Relaxed crystal structures

Ba3SbP (P21/c), relaxed in r2SCAN+rVV10:
{"group": "P2_1/c", "cell": {"a": 9.634, "b": 8.948, "c": 9.319, "beta": 100.26}, "sites": [["Ba", "4e", 0.0464, 0.0005, 0.2192], ["Ba", "4e", 0.2602, 0.6109, 0.0783], ["Ba", "4e", 0.3718, 0.2082, 0.9793], ["Sb", "4e", 0.4062, 0.5654, 0.7628], ["P", "4e", 0.0636, 0.216, 0.5159]]}

Sr3SbP (P21/c), relaxed in r2SCAN+rVV10:
{"group": "P2_1/c", "cell": {"a": 9.192, "b": 8.461, "c": 8.864, "beta": 99.17}, "sites": [["Sr", "4e", 0.0508, -0.0024, 0.2191], ["Sr", "4e", 0.262, 0.6136, 0.081], ["Sr", "4e", 0.3689, 0.2051, 0.9814], ["Sb", "4e", 0.4115, 0.5655, 0.7637], ["P", "4e", 0.0586, 0.218, 0.5105]]}

Sr3SbAs (P21/c), relaxed in r2SCAN+rVV10:
{"group": "P2_1/c", "cell": {"a": 9.286, "b": 8.591, "c": 8.911, "beta": 98.97}, "sites": [["Sr", "4e", 0.0545, 0.0062, 0.2206], ["Sr", "4e", 0.2677, 0.1136, 0.585], ["Sr", "4e", 0.3714, 0.7042, 0.483], ["Sb", "4e", 0.413, 0.0659, 0.2639], ["As", "4e", 0.0581, 0.7177, 0.0123]]}

Ba3BiP (P21/c), relaxed in r2SCAN+rVV10:
{"group": "P2_1/c", "cell": {"a": 9.707, "b": 8.993, "c": 9.406, "beta": 100.88}, "sites": [["Ba", "4e", 0.0425, 0.0044, 0.2165], ["Ba", "4e", 0.2552, 0.6091, 0.0757], ["Ba", "4e", 0.3703, 0.2083, 0.9771], ["Bi", "4e", 0.4038, 0.5655, 0.7613], ["P", "4e", 0.0654, 0.2148, 0.5156]]}

Ba3SbAs (P21/c), relaxed in r2SCAN+rVV10:
{"group": "P2_1/c", "cell": {"a": 9.745, "b": 9.064, "c": 9.367, "beta": 99.86}, "sites": [["Ba", "4e", 0.0514, 0.0044, 0.2218], ["Ba", "4e", 0.2666, 0.1125, 0.5823], ["Ba", "4e", 0.3735, 0.7071, 0.4804], ["Sb", "4e", 0.4091, 0.0651, 0.2639], ["As", "4e", 0.0625, 0.7168, 0.0168]]}

Sr3BiP (P21/c), relaxed in r2SCAN+rVV10:
{"group": "P2_1/c", "cell": {"a": 9.275, "b": 8.483, "c": 8.976, "beta": 99.44}, "sites": [["Sr", "4e", 0.0485, 0.0004, 0.2171], ["Sr", "4e", 0.2571, 0.6123, 0.078], ["Sr", "4e", 0.3673, 0.2044, 0.9795], ["Bi", "4e", 0.4104, 0.5657, 0.7637], ["P", "4e", 0.0597, 0.2178, 0.5089]]}
